Relaxed crystal structures

SrAl2O4 (C2), relaxed in r2SCAN:
{"group": "C2", "cell": {"a": 8.975, "b": 5.065, "c": 8.502, "beta": 93.64}, "sites": [["Sr", "4c", 0.0128, 0, 0.2413], ["Al", "4c", 0.1659, 0.4794, 0.5529], ["Al", "4c", 0.1671, 0.534, 0.9436], ["O", "2a", 0, 0.6722, 0], ["O", "2b", 0, 0.3039, 0.5], ["O", "4c", 0.1662, 0.6127, 0.7432], ["O", "4c", 0.1735, 0.1909, 0.9702], ["O", "4c", 0.187, 0.7499, 0.4291]]}

SrGa2O4 (C2), relaxed in r2SCAN:
{"group": "C2", "cell": {"a": 9.137, "b": 5.24, "c": 8.526, "beta": 93.27}, "sites": [["Sr", "4c", 0.0115, 0, 0.2405], ["Ga", "4c", 0.1685, 0.4719, 0.5485], ["Ga", "4c", 0.1689, 0.5392, 0.9437], ["O", "2a", 0, 0.6973, 0], ["O", "2b", 0, 0.2807, 0.5], ["O", "4c", 0.1758, 0.6457, 0.7376], ["O", "4c", 0.1642, 0.1912, 0.9663], ["O", "4c", 0.1851, 0.7333, 0.4082]]}

SrInGaO4 (Pnma), relaxed in r2SCAN:
{"group": "Pnma", "cell": {"a": 9.555, "b": 3.154, "c": 11.263}, "sites": [["Sr", "4c", 0.7549, 0.25, 0.6513], ["Ga", "4c", 0.4277, 0.25, 0.1021], ["In", "4c", 0.4229, 0.25, 0.6131], ["O", "4c", 0.225, 0.25, 0.1603], ["O", "4c", 0.113, 0.25, 0.484], ["O", "4c", 0.5185, 0.25, 0.7934], ["O", "4c", 0.4222, 0.25, 0.4224]]}

SrScInO4 (Pmc21), relaxed in r2SCAN:
{"group": "Pmc2_1", "cell": {"a": 3.225, "b": 11.421, "c": 9.795}, "sites": [["Sr", "2a", 0, 0.4022, 0.755], ["Sr", "2b", 0.5, 0.0977, 0.2441], ["In", "2a", 0, 0.8562, 0.4185], ["Sc", "2b", 0.5, 0.6435, 0.58], ["In", "2a", 0, 0.3616, 0.4296], ["Sc", "2b", 0.5, 0.1384, 0.5681], ["O", "2a", 0, 0.9116, 0.2025], ["O", "2b", 0.5, 0.5858, 0.7888], ["O", "2a", 0, 0.2324, 0.1214], ["O", "2b", 0.5, 0.2737, 0.8834], ["O", "2a", 0, 0.5366, 0.5227], ["O", "2b", 0.5, 0.9703, 0.4781], ["O", "2a", 0, 0.1728, 0.4243], ["O", "2b", 0.5, 0.3215, 0.5799]]}

SrMgSnO4 (Pmc21), relaxed in r2SCAN:
{"group": "Pmc2_1", "cell": {"a": 3.175, "b": 11.166, "c": 9.644}, "sites": [["Sr", "2a", 0, 0.4087, 0.755], ["Sr", "2b", 0.5, 0.1019, 0.242], ["Sn", "2a", 0, 0.8548, 0.4131], ["Mg", "2b", 0.5, 0.6445, 0.5718], ["Sn", "2a", 0, 0.358, 0.4358], ["Mg", "2b", 0.5, 0.1365, 0.5697], ["O", "2a", 0, 0.9132, 0.2104], ["O", "2b", 0.5, 0.599, 0.794], ["O", "2a", 0, 0.2288, 0.1033], ["O", "2b", 0.5, 0.2688, 0.8726], ["O", "2a", 0, 0.5295, 0.5142], ["O", "2b", 0.5, 0.966, 0.4721], ["O", "2a", 0, 0.1785, 0.4217], ["O", "2b", 0.5, 0.3244, 0.5776]]}

SrNdGaO4 (Cmcm), relaxed in r2SCAN:
{"group": "Cmcm", "cell": {"a": 5.402, "b": 12.507, "c": 5.405}, "sites": [["Ga", "4c", 0, 0.2549, 0.25], ["Sr", "4c", 0, 0.6048, 0.25], ["Nd", "4c", 0, 0.8883, 0.25], ["O", "4c", 0, 0.4128, 0.25], ["O", "4c", 0, 0.0753, 0.25], ["O", "8d", 0.25, 0.25, 0]]}

SrGa2O4 (Pmmn), relaxed in r2SCAN:
{"group": "Pmmn", "origin": 2, "cell": {"a": 11.658, "b": 5.914, "c": 5.141}, "sites": [["Sr", "2b", 0.75, 0.25, 0.3625], ["Sr", "2a", 0.25, 0.25, 0.0445], ["Ga", "4d", 0.5, 0.5, 0.5], ["Ga", "4f", 0.5115, 0.25, -0.0023], ["O", "4f", 0.417, 0.25, 0.3289], ["O", "4f", 0.5907, 0.25, 0.6674], ["O", "8g", 0.5952, 0.5029, 0.1645]]}

CaGa2O4 (Pnma), no spin, relaxed in r2SCAN:
{"group": "Pnma", "cell": {"a": 9.121, "b": 2.988, "c": 10.574}, "sites": [["Ca", "4c", 0.7573, 0.25, 0.6546], ["Ga", "4c", 0.4179, 0.25, 0.1042], ["Ga", "4c", 0.4354, 0.25, 0.6115], ["O", "4c", 0.2043, 0.25, 0.161], ["O", "4c", 0.1178, 0.25, 0.4777], ["O", "4c", 0.5267, 0.25, 0.7836], ["O", "4c", 0.418, 0.25, 0.4278]]}

CaGa2O4 (Pmmn), no spin, relaxed in r2SCAN:
{"group": "Pmmn", "origin": 2, "cell": {"a": 11.039, "b": 5.87, "c": 5.089}, "sites": [["Ca", "2b", 0.75, 0.25, 0.358], ["Ca", "2a", 0.25, 0.25, 0.0333], ["Ga", "4d", 0.5, 0.5, 0.5], ["Ga", "4f", 0.5137, 0.25, -0.0034], ["O", "4f", 0.4118, 0.25, 0.3214], ["O", "4f", 0.5956, 0.25, 0.6621], ["O", "8g", 0.6021, 0.5027, 0.1653]]}

SrGa2O4 (Pmmn), relaxed in PBE0:
{"group": "Pmmn", "origin": 2, "cell": {"a": 11.631, "b": 5.908, "c": 5.128}, "sites": [["Sr", "2b", 0.75, 0.25, 0.3635], ["Sr", "2a", 0.25, 0.25, 0.0439], ["Ga", "4d", 0.5, 0.5, 0.5], ["Ga", "4f", 0.5117, 0.25, -0.0019], ["O", "4f", 0.4173, 0.25, 0.3278], ["O", "4f", 0.5901, 0.25, 0.6668], ["O", "8g", 0.5951, 0.5024, 0.1646]]}

SrTmInO4 (Pmc21), relaxed in r2SCAN:
{"group": "Pmc2_1", "cell": {"a": 3.315, "b": 11.62, "c": 9.928}, "sites": [["Sr", "2a", 0, 0.4014, 0.754], ["Sr", "2b", 0.5, 0.0992, 0.2463], ["In", "2a", 0, 0.8611, 0.4176], ["Tm", "2b", 0.5, 0.6456, 0.5763], ["In", "2a", 0, 0.3648, 0.429], ["Tm", "2b", 0.5, 0.1414, 0.5744], ["O", "2a", 0, 0.9204, 0.2077], ["O", "2b", 0.5, 0.5848, 0.7898], ["O", "2a", 0, 0.2247, 0.1167], ["O", "2b", 0.5, 0.2661, 0.8714], ["O", "2a", 0, 0.5376, 0.5106], ["O", "2b", 0.5, 0.9711, 0.4738], ["O", "2a", 0, 0.1793, 0.4226], ["O", "2b", 0.5, 0.3318, 0.5784]]}

Sr2ScIn2GaO8 (Pmc21), no spin, relaxed in r2SCAN:
{"group": "Pmc2_1", "cell": {"a": 3.193, "b": 11.344, "c": 9.666}, "sites": [["Sr", "2a", 0, 0.4056, 0.755], ["Sr", "2b", 0.5, 0.1014, 0.2454], ["In", "2a", 0, 0.8517, 0.4241], ["Ga", "2b", 0.5, 0.642, 0.5802], ["In", "2a", 0, 0.3612, 0.4277], ["Sc", "2b", 0.5, 0.1377, 0.5719], ["O", "2a", 0, 0.9101, 0.2082], ["O", "2b", 0.5, 0.5878, 0.7826], ["O", "2a", 0, 0.2407, 0.1253], ["O", "2b", 0.5, 0.2797, 0.8922], ["O", "2a", 0, 0.539, 0.5275], ["O", "2b", 0.5, 0.9677, 0.485], ["O", "2a", 0, 0.1712, 0.4263], ["O", "2b", 0.5, 0.3222, 0.5802]]}

Sr3CaSc3In4GaO16 (Pm), relaxed in r2SCAN:
{"group": "Pm", "cell": {"a": 9.663, "b": 3.2, "c": 11.345, "beta": 89.46}, "sites": [["Sr", "1a", 0.755, 0, 0.405], ["Sr", "1a", 0.2569, 0, 0.5974], ["Sr", "1b", 0.2484, 0.5, 0.0949], ["Ca", "1b", 0.7425, 0.5, 0.893], ["In", "1a", 0.4267, 0, 0.8511], ["In", "1a", 0.9192, 0, 0.1407], ["Ga", "1b", 0.5827, 0.5, 0.6421], ["Sc", "1b", 0.08, 0.5, 0.3557], ["In", "1a", 0.4331, 0, 0.3606], ["In", "1a", 0.9235, 0, 0.6418], ["Sc", "1b", 0.5749, 0.5, 0.1325], ["Sc", "1b", 0.0673, 0.5, 0.862], ["O", "1a", 0.2067, 0, 0.9053], ["O", "1a", 0.7077, 0, 0.0743], ["O", "1b", 0.7813, 0.5, 0.5887], ["O", "1b", 0.291, 0.5, 0.4157], ["O", "1a", 0.125, 0, 0.2326], ["O", "1a", 0.6301, 0, 0.7649], ["O", "1b", 0.8822, 0.5, 0.2714], ["O", "1b", 0.3957, 0.5, 0.7194], ["O", "1a", 0.5318, 0, 0.5404], ["O", "1a", 0.0189, 0, 0.4642], ["O", "1b", 0.486, 0.5, 0.9654], ["O", "1b", 0.9852, 0.5, 0.0298], ["O", "1a", 0.4292, 0, 0.1694], ["O", "1a", 0.9172, 0, 0.8316], ["O", "1b", 0.5826, 0.5, 0.3191], ["O", "1b", 0.0778, 0.5, 0.6784]]}
